Relaxed structures from a DFT study of S substituting for Mo at the coincidence interface of tetragonal MoSi2(110) with N-terminated TiN(111)

They can include metastable forms and reference structures, such as a clean host or a free molecule. Learned potentials proposed many of the starting structures, and made any amorphous part.

A periodic cell (Mo25N36SSi52Ti27), relaxed in r2SCAN with the first 30 atoms held:
141
Lattice="9.0347 0 0 4.4959 7.8367 0 1.022 0.5919 23.6454" pbc="T T T"
Ti 1.481 0.875 19.153
Ti 4.508 0.895 19.246
Ti 7.517 0.874 19.198
Ti 2.994 3.488 19.2
Ti 5.972 3.499 19.177
Ti 9.009 3.476 19.153
Ti 4.486 6.066 19.177
Ti 10.533 6.091 19.246
Ti 7.482 6.087 19.255
N 4.514 2.606 20.216
N 9.011 5.101 20.225
N 6.029 5.245 20.211
N 12.02 5.245 20.216
N 7.388 7.903 20.225
N 10.524 2.616 20.314
N 10.594 7.89 20.313
N 7.52 2.629 20.369
N 13.536 7.84 20.369
Mo 9.047 1.76 21.849
Si 6.799 3.035 22.034
Si 11.227 3.023 22.005
Si 9.047 4.551 21.963
Si 13.53 7.013 22.034
Si 6.929 8.209 21.963
Si 11.17 8.223 22.036
Mo 4.515 1.828 22.251
Mo 6.718 5.645 22.257
Mo 11.346 5.633 22.251
Si 4.536 4.381 22.397
Si 8.975 6.952 22.472
Si 9.104 1.77 0.644
Si 6.917 0.502 0.699
Mo 6.882 3.082 0.74
Mo 4.6 7.025 0.743
Si 2.361 0.515 0.761
Si 4.623 1.782 0.764
Mo 2.344 3.088 0.814
Si 4.64 4.416 0.815
Si 9.154 4.383 0.758
Si 11.38 5.715 0.765
Mo 9.147 7.028 0.814
Si 6.843 5.691 0.854
Mo 3.502 1.115 3.037
Mo 8.017 1.12 3.011
Si 5.776 2.43 2.998
Si 10.276 2.428 3.016
Si 3.467 3.716 3.021
Si 7.996 3.713 3.006
Mo 5.745 5.036 3.036
Mo 10.261 5.042 3.034
Si 8.026 6.357 3.035
Si 12.538 6.362 2.998
Si 5.718 7.648 3.009
Si 10.254 7.649 3.031
Si 2.39 0.456 5.274
Si 6.909 0.457 5.254
Si 4.618 1.746 5.283
Si 9.131 1.742 5.269
Mo 2.367 3.06 5.281
Mo 6.884 3.056 5.282
Si 4.632 4.37 5.284
Si 9.153 4.373 5.269
Si 6.863 5.663 5.278
Si 11.389 5.667 5.263
Mo 4.616 6.98 5.287
Mo 9.139 6.977 5.29
Mo 3.502 1.088 7.543
Mo 8.029 1.082 7.537
Si 10.297 2.398 7.508
Si 7.994 3.68 7.524
Mo 5.748 4.998 7.537
Mo 10.275 4.986 7.527
Si 8.014 6.321 7.523
Si 12.531 6.301 7.547
Si 5.758 7.59 7.547
Si 10.281 7.628 7.54
Si 5.766 2.391 7.558
Si 3.48 3.678 7.555
Si 9.306 1.44 9.607
Si 9.063 4.583 9.644
Mo 9.169 6.972 9.697
Si 4.639 1.707 9.8
Mo 2.372 3.032 9.811
Mo 6.841 3.084 9.775
Si 4.627 4.312 9.751
Si 6.855 5.657 9.797
Si 11.367 5.658 9.824
Mo 4.63 6.867 9.785
Si 2.529 0.347 9.922
Si 6.909 0.446 9.883
S 9.007 2.962 11.126
Mo 1.42 0.995 12.062
Si 3.055 3.525 12.175
Si 6.082 3.495 12.183
Si 4.525 6.14 12.151
Si 9.108 6.969 12.169
N 4.542 2.833 12.981
N 5.872 5.18 13.001
N 12.21 5.18 12.96
N 13.504 7.683 13.106
N 7.617 7.814 13.082
N 7.309 2.769 13.24
N 10.783 2.774 13.162
N 9.026 5.439 13.212
N 10.373 7.787 13.215
Ti 9.015 1.781 14.162
Ti 11.941 7.041 14.243
Ti 3.029 1.692 14.276
Ti 6.005 1.663 14.258
Ti 7.602 4.463 14.268
Ti 10.453 4.47 14.252
Ti 6.077 7.043 14.25
Ti 4.513 4.392 14.486
Ti 8.96 7.027 14.581
N 7.52 0.901 15.445
N 9.022 3.519 15.447
N 1.496 0.903 15.474
N 3.009 3.518 15.533
N 4.495 6.124 15.526
N 4.514 0.947 15.582
N 5.992 3.523 15.553
N 7.463 6.107 15.575
N 10.54 6.117 15.553
Ti 7.496 2.643 16.679
Ti 10.529 2.662 16.656
Ti 6.029 5.28 16.746
Ti 13.499 7.857 16.664
Ti 4.495 2.617 16.756
Ti 9.02 5.257 16.759
Ti 12.009 5.257 16.759
Ti 7.502 7.862 16.775
Ti 10.516 7.858 16.77
N 2.979 1.771 17.946
N 9.009 1.754 17.927
N 7.513 4.353 17.937
N 10.518 4.354 17.944
N 5.976 6.996 17.943
N 6.034 1.762 17.955
N 4.492 4.369 17.969
N 9.006 6.989 18.006
N 12.033 6.999 17.956

A periodic cell (Mo25N36SSi52Ti27), relaxed in r2SCAN with the first 30 atoms held:
141
Lattice="9.0347 0 0 4.4959 7.8367 0 1.022 0.5919 23.6454" pbc="T T T"
Ti 1.481 0.875 19.153
Ti 4.508 0.895 19.246
Ti 7.517 0.874 19.198
Ti 2.994 3.488 19.2
Ti 5.972 3.499 19.177
Ti 9.009 3.476 19.153
Ti 4.486 6.066 19.177
Ti 10.533 6.091 19.246
Ti 7.482 6.087 19.255
N 4.514 2.606 20.216
N 9.011 5.101 20.225
N 6.029 5.245 20.211
N 12.02 5.245 20.216
N 7.388 7.903 20.225
N 10.524 2.616 20.314
N 10.594 7.89 20.313
N 7.52 2.629 20.369
N 13.536 7.84 20.369
Mo 9.047 1.76 21.849
Si 6.799 3.035 22.034
Si 11.227 3.023 22.005
Si 9.047 4.551 21.963
Si 13.53 7.013 22.034
Si 6.929 8.209 21.963
Si 11.17 8.223 22.036
Mo 4.515 1.828 22.251
Mo 6.718 5.645 22.257
Mo 11.346 5.633 22.251
Si 4.536 4.381 22.397
Si 8.975 6.952 22.472
Si 6.899 0.528 0.711
Si 9.087 1.795 0.655
Mo 6.867 3.109 0.743
Mo 4.581 7.052 0.742
Si 2.344 0.538 0.762
Si 4.608 1.807 0.768
Mo 2.328 3.112 0.816
Si 4.622 4.443 0.82
Si 9.139 4.408 0.765
Si 11.363 5.739 0.77
Mo 9.131 7.053 0.818
Si 6.827 5.72 0.86
Mo 3.469 1.165 3.037
Mo 7.984 1.166 3.019
Si 5.748 2.478 3.002
Si 10.243 2.475 3.025
Si 3.433 3.764 3.033
Si 7.97 3.764 3.016
Mo 5.715 5.085 3.04
Mo 10.232 5.087 3.042
Si 12.5 6.407 3.002
Si 5.685 7.694 3.013
Si 7.998 6.405 3.053
Si 10.223 7.695 3.055
Si 2.341 0.519 5.264
Si 6.857 0.52 5.316
Si 4.581 1.812 5.261
Si 9.087 1.817 5.28
Mo 2.316 3.131 5.304
Mo 6.848 3.129 5.277
Si 4.58 4.439 5.278
Si 9.112 4.448 5.299
Si 6.832 5.739 5.304
Si 11.333 5.738 5.292
Mo 4.56 7.047 5.276
Mo 9.093 7.047 5.305
Mo 3.438 1.181 7.502
Si 5.719 2.475 7.494
Si 7.947 3.788 7.531
Mo 5.679 5.081 7.505
Si 5.66 7.676 7.469
Mo 7.979 1.18 7.56
Si 10.207 2.472 7.6
Si 3.416 3.781 7.56
Mo 10.212 5.096 7.594
Si 7.986 6.428 7.637
Si 12.458 6.402 7.567
Si 10.173 7.693 7.699
Si 2.342 0.397 9.595
Si 4.584 1.877 9.688
Si 4.54 4.451 9.731
Si 9.023 4.491 9.741
Si 6.787 5.682 9.673
Si 6.899 0.54 9.778
Mo 2.34 3.137 9.811
Mo 6.763 3.167 9.764
Mo 4.614 6.982 9.778
Si 9.008 1.755 9.96
Si 11.257 5.788 9.953
S 3.977 0.321 11.121
Mo 1.604 0.911 11.923
Mo 9.078 3.337 11.929
Si 9.99 6.523 11.94
Si 3.071 3.513 12.135
Si 6.07 3.489 12.146
Si 4.585 6.172 12.153
N 4.554 2.822 12.975
N 5.905 5.154 12.99
N 12.249 5.167 12.968
N 9.171 5.33 12.989
N 7.392 2.701 13.09
N 10.767 2.723 13.095
N 10.518 7.696 13.14
N 13.604 7.679 13.134
N 7.424 7.852 13.372
Ti 9.047 1.727 14.1
Ti 6.046 1.64 14.235
Ti 7.636 4.43 14.242
Ti 10.539 4.399 14.341
Ti 8.932 7 14.349
Ti 12.013 6.991 14.326
Ti 3.035 1.714 14.363
Ti 6.063 6.949 14.383
Ti 4.53 4.358 14.463
N 7.549 0.879 15.44
N 9.041 3.479 15.45
N 1.487 0.893 15.502
N 4.54 0.883 15.517
N 3.02 3.495 15.547
N 6.042 3.482 15.501
N 10.542 6.093 15.527
N 4.505 6.092 15.551
N 7.526 6.082 15.555
Ti 7.527 2.6 16.658
Ti 10.535 2.648 16.688
Ti 6.041 5.225 16.738
Ti 9.027 5.259 16.729
Ti 10.506 7.829 16.728
Ti 13.499 7.837 16.705
Ti 4.515 2.611 16.751
Ti 12.066 5.218 16.77
Ti 7.55 7.827 16.753
N 2.998 1.749 17.94
N 6.041 1.739 17.938
N 9.017 1.742 17.935
N 7.537 4.34 17.925
N 10.519 4.349 17.942
N 5.998 6.978 17.937
N 4.508 4.351 17.975
N 9.023 6.971 17.995
N 12.027 6.991 17.954

A periodic cell (Mo25N36SSi52Ti27), relaxed in r2SCAN with the first 30 atoms held:
141
Lattice="9.0347 0 0 4.4959 7.8367 0 1.022 0.5919 23.6454" pbc="T T T"
Ti 1.481 0.875 19.153
Ti 4.508 0.895 19.246
Ti 7.517 0.874 19.198
Ti 2.994 3.488 19.2
Ti 5.972 3.499 19.177
Ti 9.009 3.476 19.153
Ti 4.486 6.066 19.177
Ti 10.533 6.091 19.246
Ti 7.482 6.087 19.255
N 4.514 2.606 20.216
N 9.011 5.101 20.225
N 6.029 5.245 20.211
N 12.02 5.245 20.216
N 7.388 7.903 20.225
N 10.524 2.616 20.314
N 10.594 7.89 20.313
N 7.52 2.629 20.369
N 13.536 7.84 20.369
Mo 9.047 1.76 21.849
Si 6.799 3.035 22.034
Si 11.227 3.023 22.005
Si 9.047 4.551 21.963
Si 13.53 7.013 22.034
Si 6.929 8.209 21.963
Si 11.17 8.223 22.036
Mo 4.515 1.828 22.251
Mo 6.718 5.645 22.257
Mo 11.346 5.633 22.251
Si 4.536 4.381 22.397
Si 8.975 6.952 22.472
Si 9.107 1.793 0.648
Si 6.92 0.526 0.708
Mo 6.886 3.106 0.741
Mo 4.602 7.05 0.742
Si 2.364 0.537 0.765
Si 4.627 1.804 0.765
Mo 2.347 3.111 0.814
Si 4.642 4.439 0.816
Si 9.157 4.405 0.764
Si 11.383 5.738 0.765
Mo 9.151 7.051 0.812
Si 6.846 5.716 0.857
Mo 3.509 1.155 3.033
Mo 8.026 1.164 3.02
Si 5.786 2.473 3.003
Si 10.277 2.467 3.014
Si 3.47 3.758 3.02
Si 8.004 3.757 3.014
Mo 5.751 5.079 3.038
Mo 10.265 5.088 3.034
Si 8.033 6.401 3.042
Si 12.543 6.406 3.004
Si 5.726 7.692 3.015
Si 10.264 7.694 3.038
Si 2.391 0.519 5.282
Si 6.939 0.532 5.283
Si 4.632 1.812 5.27
Si 9.152 1.814 5.311
Mo 2.372 3.118 5.254
Mo 6.895 3.12 5.29
Si 4.639 4.433 5.274
Si 9.157 4.428 5.279
Si 6.866 5.725 5.287
Si 11.399 5.731 5.27
Mo 4.628 7.047 5.291
Mo 9.151 7.047 5.294
Si 3.458 3.738 7.439
Mo 3.53 1.15 7.518
Mo 10.274 5.096 7.496
Si 8.019 6.38 7.502
Si 10.319 7.711 7.527
Mo 8.1 1.202 7.619
Si 5.759 2.479 7.559
Si 10.356 2.513 7.606
Si 8.028 3.773 7.579
Mo 5.72 5.06 7.556
Si 12.55 6.376 7.555
Si 5.768 7.714 7.587
Si 6.973 5.824 9.72
Si 11.386 5.899 9.748
Mo 9.194 7.011 9.659
Si 2.501 0.513 9.844
Si 6.919 0.532 9.845
Si 4.726 1.661 9.783
Mo 6.814 3.158 9.81
Si 9.076 4.49 9.809
Mo 4.654 7.009 9.807
Si 4.876 4.598 9.916
Si 8.986 1.735 10.135
S 2.862 3.699 10.239
Mo 1.418 0.84 12.076
Mo 8.927 3.421 12.071
Si 9.13 7.023 12.1
Si 6.051 3.514 12.158
Si 4.545 6.15 12.16
Si 3.163 3.605 12.314
N 10.784 2.775 12.901
N 4.557 2.816 12.974
N 5.867 5.158 13.034
N 12.222 5.202 12.998
N 9.025 5.363 13.043
N 7.63 7.783 13.039
N 7.319 2.69 13.148
N 13.49 7.651 13.153
N 10.383 7.765 13.198
Ti 8.984 1.725 14.14
Ti 5.992 1.648 14.256
Ti 3 1.664 14.315
Ti 7.579 4.424 14.282
Ti 10.444 4.404 14.311
Ti 6.089 7.012 14.276
Ti 11.92 7.008 14.253
Ti 4.534 4.388 14.526
Ti 8.946 6.945 14.495
N 7.499 0.868 15.447
N 1.478 0.879 15.481
N 4.5 0.893 15.543
N 2.987 3.487 15.509
N 6.004 3.489 15.543
N 9.007 3.477 15.481
N 4.493 6.102 15.544
N 10.524 6.09 15.543
N 7.475 6.086 15.586
Ti 7.49 2.611 16.676
Ti 10.525 2.62 16.661
Ti 6.033 5.247 16.742
Ti 13.503 7.827 16.678
Ti 4.482 2.608 16.755
Ti 9.02 5.232 16.758
Ti 12.004 5.22 16.76
Ti 7.504 7.849 16.756
Ti 10.479 7.826 16.755
N 6.024 1.741 17.946
N 9.004 1.737 17.933
N 2.977 1.75 17.943
N 7.512 4.339 17.939
N 10.512 4.34 17.944
N 5.98 6.984 17.939
N 12.02 6.988 17.946
N 4.494 4.357 17.968
N 9.002 6.968 18

A periodic cell (Mo25N36SSi52Ti27), relaxed in r2SCAN with the first 30 atoms held:
141
Lattice="9.0347 0 0 4.4959 7.8367 0 1.022 0.5919 23.6454" pbc="T T T"
Ti 1.481 0.875 19.153
Ti 4.508 0.895 19.246
Ti 7.517 0.874 19.198
Ti 2.994 3.488 19.2
Ti 5.972 3.499 19.177
Ti 9.009 3.476 19.153
Ti 4.486 6.066 19.177
Ti 10.533 6.091 19.246
Ti 7.482 6.087 19.255
N 4.514 2.606 20.216
N 9.011 5.101 20.225
N 6.029 5.245 20.211
N 12.02 5.245 20.216
N 7.388 7.903 20.225
N 10.524 2.616 20.314
N 10.594 7.89 20.313
N 7.52 2.629 20.369
N 13.536 7.84 20.369
Mo 9.047 1.76 21.849
Si 6.799 3.035 22.034
Si 11.227 3.023 22.005
Si 9.047 4.551 21.963
Si 13.53 7.013 22.034
Si 6.929 8.209 21.963
Si 11.17 8.223 22.036
Mo 4.515 1.828 22.251
Mo 6.718 5.645 22.257
Mo 11.346 5.633 22.251
Si 4.536 4.381 22.397
Si 8.975 6.952 22.472
Si 9.11 1.777 0.644
Si 6.924 0.51 0.695
Mo 6.889 3.089 0.738
Mo 4.606 7.033 0.742
Si 2.367 0.522 0.761
Si 4.63 1.789 0.763
Mo 2.35 3.095 0.813
Si 4.645 4.423 0.814
Si 9.161 4.39 0.759
Si 11.386 5.723 0.763
Mo 9.154 7.035 0.811
Si 6.848 5.698 0.852
Mo 3.514 1.128 3.034
Mo 8.03 1.135 3.009
Si 5.79 2.444 2.997
Si 10.289 2.442 3.015
Si 3.481 3.731 3.016
Si 8.009 3.727 3.007
Mo 5.757 5.049 3.034
Mo 10.274 5.056 3.033
Si 8.035 6.369 3.028
Si 12.55 6.375 3
Si 5.731 7.662 3.008
Si 10.268 7.663 3.029
Si 2.406 0.471 5.279
Si 6.934 0.481 5.254
Si 4.636 1.768 5.277
Si 9.152 1.764 5.255
Mo 2.389 3.08 5.274
Mo 6.906 3.076 5.288
Si 4.652 4.392 5.28
Si 9.169 4.392 5.272
Si 6.882 5.685 5.275
Si 11.406 5.683 5.271
Mo 4.633 7.003 5.286
Mo 9.151 6.997 5.276
Mo 3.526 1.104 7.542
Si 10.342 2.426 7.473
Si 3.516 3.711 7.546
Si 8.03 3.729 7.547
Mo 5.771 5.035 7.527
Mo 10.295 5.018 7.528
Si 8.029 6.329 7.531
Si 12.561 6.331 7.549
Si 10.261 7.62 7.458
Mo 8.062 1.108 7.554
Si 5.786 2.428 7.564
Si 5.77 7.632 7.578
Si 6.809 0.363 9.613
Si 9.296 1.903 9.654
Si 4.662 4.383 9.737
Mo 9.176 6.951 9.694
Si 4.649 1.716 9.826
Mo 2.443 3.083 9.761
Mo 6.869 3.056 9.778
Si 9.191 4.413 9.849
Si 6.926 5.648 9.766
Si 11.386 5.645 9.813
Mo 4.637 6.952 9.829
Si 2.513 0.377 9.898
S 7.97 1.244 11.292
Mo 1.341 0.947 12.017
Si 2.982 3.503 12.142
Si 6.07 3.507 12.19
Si 4.535 6.081 12.177
Si 9.08 6.968 12.171
N 4.501 2.819 12.975
N 5.867 5.149 13.009
N 12.186 5.151 12.958
N 10.66 2.768 13.091
N 7.6 7.799 13.083
N 9.01 5.437 13.216
N 13.556 7.576 13.181
N 10.361 7.781 13.223
N 7.289 2.795 13.264
Ti 2.99 1.687 14.232
Ti 9.015 1.78 14.169
Ti 10.446 4.432 14.233
Ti 5.98 1.67 14.275
Ti 7.605 4.464 14.265
Ti 6.093 7.018 14.275
Ti 11.903 7.024 14.257
Ti 4.488 4.365 14.487
Ti 8.968 7.015 14.591
N 7.508 0.891 15.448
N 9.012 3.51 15.448
N 1.487 0.895 15.468
N 2.985 3.503 15.521
N 4.489 6.1 15.539
N 4.493 0.943 15.576
N 5.975 3.514 15.56
N 7.46 6.097 15.581
N 10.534 6.105 15.556
Ti 7.481 2.628 16.682
Ti 10.521 2.651 16.653
Ti 13.492 7.847 16.666
Ti 4.477 2.608 16.754
Ti 6.024 5.263 16.752
Ti 9.013 5.258 16.763
Ti 11.999 5.254 16.758
Ti 7.492 7.86 16.773
Ti 10.515 7.857 16.772
N 9.004 1.749 17.926
N 2.97 1.769 17.946
N 7.511 4.347 17.94
N 10.516 4.347 17.944
N 5.973 6.99 17.943
N 6.026 1.76 17.955
N 4.485 4.364 17.97
N 9.002 6.987 18.007
N 12.026 6.995 17.958

A periodic cell (Mo26N36Si52Ti27), relaxed in r2SCAN with the first 30 atoms held:
141
Lattice="9.0347 0 0 4.4959 7.8367 0 1.022 0.5919 23.6454" pbc="T T T"
Ti 1.481 0.875 19.153
Ti 4.508 0.895 19.246
Ti 7.517 0.874 19.198
Ti 2.994 3.488 19.2
Ti 5.972 3.499 19.177
Ti 9.009 3.476 19.153
Ti 4.486 6.066 19.177
Ti 10.533 6.091 19.246
Ti 7.482 6.087 19.255
N 4.514 2.606 20.216
N 9.011 5.101 20.225
N 6.029 5.245 20.211
N 12.02 5.245 20.216
N 7.388 7.903 20.225
N 10.524 2.616 20.314
N 10.594 7.89 20.313
N 7.52 2.629 20.369
N 13.536 7.84 20.369
Mo 9.047 1.76 21.849
Si 6.799 3.035 22.034
Si 11.227 3.023 22.005
Si 9.047 4.551 21.963
Si 13.53 7.013 22.034
Si 6.929 8.209 21.963
Si 11.17 8.223 22.036
Mo 4.515 1.828 22.251
Mo 6.718 5.645 22.257
Mo 11.346 5.633 22.251
Si 4.536 4.381 22.397
Si 8.975 6.952 22.472
Si 6.905 0.504 0.718
Si 9.094 1.773 0.659
Mo 6.872 3.085 0.742
Mo 4.589 7.028 0.745
Si 2.349 0.516 0.768
Si 4.613 1.785 0.775
Mo 2.332 3.09 0.815
Si 4.627 4.418 0.823
Si 9.143 4.385 0.767
Si 11.37 5.717 0.775
Mo 9.138 7.031 0.817
Si 6.833 5.695 0.861
Mo 3.48 1.119 3.04
Mo 7.997 1.125 3.018
Si 5.756 2.434 3.015
Si 10.253 2.43 3.033
Si 3.445 3.72 3.039
Si 7.977 3.717 3.026
Mo 5.724 5.039 3.041
Mo 10.241 5.045 3.04
Si 8.003 6.36 3.046
Si 12.515 6.365 3.019
Si 5.698 7.653 3.027
Si 10.237 7.654 3.053
Si 2.352 0.46 5.298
Si 6.887 0.468 5.301
Si 4.589 1.753 5.296
Si 9.103 1.75 5.308
Mo 2.334 3.061 5.288
Mo 6.856 3.062 5.293
Si 4.599 4.375 5.302
Si 9.12 4.374 5.294
Si 6.832 5.671 5.293
Si 11.357 5.671 5.296
Mo 4.583 6.988 5.293
Mo 9.105 6.986 5.285
Mo 3.458 1.087 7.537
Mo 5.705 5.014 7.535
Mo 10.232 4.997 7.529
Si 7.963 6.307 7.527
Si 10.227 7.62 7.533
Mo 7.994 1.093 7.597
Si 5.728 2.405 7.585
Si 10.241 2.392 7.588
Si 3.442 3.687 7.562
Si 7.967 3.699 7.577
Si 12.498 6.323 7.585
Si 5.695 7.622 7.602
Si 4.571 4.363 9.749
Mo 9.099 6.919 9.668
Si 2.429 0.353 9.836
Si 6.796 0.393 9.81
Si 4.57 1.677 9.801
Mo 2.379 3.067 9.787
Mo 6.775 3.059 9.801
Si 9.127 4.377 9.825
Si 6.861 5.631 9.781
Si 11.301 5.632 9.811
Mo 4.585 6.925 9.846
Si 9.063 1.86 10.021
Mo 1.412 0.976 11.991
Mo 7.669 1.001 12.033
Si 3 3.508 12.143
Si 6.067 3.529 12.137
Si 4.547 6.08 12.135
Si 9.058 6.926 12.102
N 4.537 2.834 12.979
N 5.885 5.166 12.996
N 12.218 5.162 12.969
N 7.379 2.768 13.124
N 10.718 2.756 13.118
N 13.551 7.649 13.117
N 7.63 7.802 13.068
N 10.45 7.804 13.065
N 9.041 5.429 13.192
Ti 9.063 1.806 14.127
Ti 7.616 4.457 14.242
Ti 10.47 4.455 14.237
Ti 3.055 1.692 14.272
Ti 6.018 1.691 14.277
Ti 6.106 7.021 14.288
Ti 11.967 7.01 14.303
Ti 4.518 4.377 14.466
Ti 9.031 7.052 14.509
N 9.038 3.525 15.441
N 1.513 0.908 15.463
N 7.544 0.907 15.464
N 3.014 3.515 15.518
N 6.023 3.515 15.523
N 4.513 6.118 15.524
N 7.502 6.12 15.538
N 10.559 6.118 15.542
N 4.531 0.939 15.576
Ti 4.517 2.621 16.731
Ti 7.521 2.643 16.674
Ti 10.552 2.654 16.666
Ti 6.035 5.262 16.743
Ti 9.033 5.287 16.739
Ti 13.53 7.859 16.672
Ti 12.034 5.253 16.753
Ti 7.527 7.859 16.753
Ti 10.523 7.861 16.765
N 2.987 1.768 17.935
N 6.043 1.763 17.949
N 9.021 1.758 17.927
N 7.527 4.356 17.928
N 10.524 4.354 17.933
N 5.997 6.996 17.935
N 4.503 4.366 17.963
N 9.021 6.991 18.002
N 12.036 6.999 17.953

A slab (Mo25N36SSi52Ti27, net moment 0.2 μB), relaxed in r2SCAN with the first 30 atoms held:
141
Lattice="9.0347 0 0 4.4959 7.8367 0 0 0 35.65" pbc="T T F"
Ti 1.481 0.875 12.351
Ti 4.508 0.895 12.445
Ti 7.517 0.874 12.396
Ti 2.994 3.488 12.399
Ti 5.972 3.499 12.375
Ti 9.009 3.476 12.351
Ti 4.486 6.066 12.375
Ti 10.533 6.091 12.445
Ti 7.482 6.087 12.453
N 2.892 0.066 13.424
N 4.514 2.606 13.414
N 9.011 5.101 13.424
N 6.029 5.245 13.409
N 12.02 5.245 13.414
N 6.098 0.053 13.511
N 10.524 2.616 13.512
N 0.005 0.003 13.567
N 7.52 2.629 13.567
Mo 9.047 1.76 15.047
Si 2.433 0.372 15.161
Si 6.674 0.386 15.235
Si 2.192 3.023 15.203
Si 6.799 3.035 15.232
Si 9.047 4.551 15.161
Si 4.495 7.013 15.232
Mo 4.515 1.828 15.449
Mo 11.346 5.633 15.449
Mo 6.718 5.645 15.455
Si 4.536 4.381 15.595
Si 8.975 6.952 15.67
N 2.998 0.001 6.501
N 6.01 0.002 6.505
N 9.02 0.001 6.502
N 4.497 2.613 6.504
N 7.507 2.613 6.502
N 10.519 2.613 6.5
N 5.995 5.226 6.502
N 9.007 5.226 6.501
N 12.018 5.227 6.504
Ti 2.991 1.741 7.242
Ti 6 1.741 7.247
Ti 9.014 1.741 7.234
Ti 4.49 4.354 7.247
Ti 7.501 4.354 7.242
Ti 10.512 4.355 7.242
Ti 5.989 6.966 7.242
Ti 9 6.966 7.247
Ti 12.01 6.965 7.247
N 1.497 0.873 8.787
N 4.506 0.868 8.789
N 7.514 0.873 8.792
N 2.989 3.485 8.783
N 6.004 3.486 8.78
N 9.016 3.49 8.787
N 4.491 6.099 8.78
N 7.51 6.104 8.783
N 10.509 6.103 8.789
Ti 3.012 0.008 9.9
Ti 6.017 0.006 9.92
Ti 9.022 0 9.893
Ti 4.508 2.617 9.909
Ti 7.507 2.615 9.893
Ti 10.534 2.622 9.878
Ti 6.01 5.234 9.899
Ti 9.019 5.235 9.899
Ti 12.027 5.234 9.91
N 2.994 1.747 11.124
N 6.013 1.745 11.139
N 9.014 1.741 11.129
N 7.511 4.358 11.121
N 10.519 4.354 11.124
N 5.997 6.973 11.121
N 12.019 6.974 11.139
N 4.494 4.357 11.151
N 9.01 6.972 11.155
Si 10.124 2.385 17.498
Si 3.378 1.129 17.614
Si 7.933 1.116 17.557
Si 5.642 2.396 17.616
Mo 7.9 3.698 17.592
Si 10.173 4.995 17.614
Si 12.399 6.328 17.615
Mo 5.618 7.639 17.592
Mo 3.365 3.703 17.668
Si 5.654 5.029 17.667
Si 7.862 6.307 17.708
Mo 10.165 7.641 17.661
Si 2.241 0.445 19.868
Si 6.775 0.445 19.893
Mo 4.518 1.747 19.892
Mo 9.033 1.753 19.87
Si 2.255 3.059 19.877
Si 6.79 3.064 19.858
Si 9.013 4.347 19.871
Si 4.484 4.35 19.883
Mo 6.76 5.67 19.895
Mo 11.276 5.675 19.894
Si 4.515 6.992 19.857
Si 9.038 6.988 19.893
Si 3.4 1.102 22.145
Si 7.923 1.111 22.131
Si 5.637 2.404 22.137
Si 10.143 2.395 22.138
Mo 3.382 3.703 22.145
Mo 7.897 3.71 22.148
Si 10.157 5.022 22.139
Si 12.401 6.317 22.136
Mo 5.628 7.63 22.141
Si 5.648 5.023 22.164
Si 7.878 6.317 22.15
Mo 10.144 7.637 22.152
Si 2.227 0.425 24.41
Si 6.77 0.441 24.37
Mo 4.516 1.757 24.432
Mo 9.031 1.761 24.416
Si 2.261 3.068 24.383
Si 4.504 4.349 24.404
Si 9.006 4.375 24.425
Mo 6.756 5.674 24.42
Mo 11.281 5.666 24.378
Si 4.505 6.979 24.416
Si 9.024 6.966 24.425
Si 6.785 3.079 24.45
Si 3.43 0.993 26.542
Si 7.893 1.024 26.624
Si 10.163 2.573 26.59
Mo 3.358 3.712 26.593
Mo 7.909 3.679 26.643
Si 5.511 5.105 26.628
Si 12.37 6.27 26.639
Mo 5.643 7.626 26.643
Mo 10.185 7.591 26.581
Si 5.733 2.325 26.727
Si 10.189 5.038 26.673
Si 7.952 6.212 26.827
S 8.813 1.911 28.517
Mo 2.301 1.673 28.553
Si 4.401 0.276 28.651
Si 4.48 2.982 28.72
Si 6.473 4.46 28.674
Si 6.768 6.909 28.859
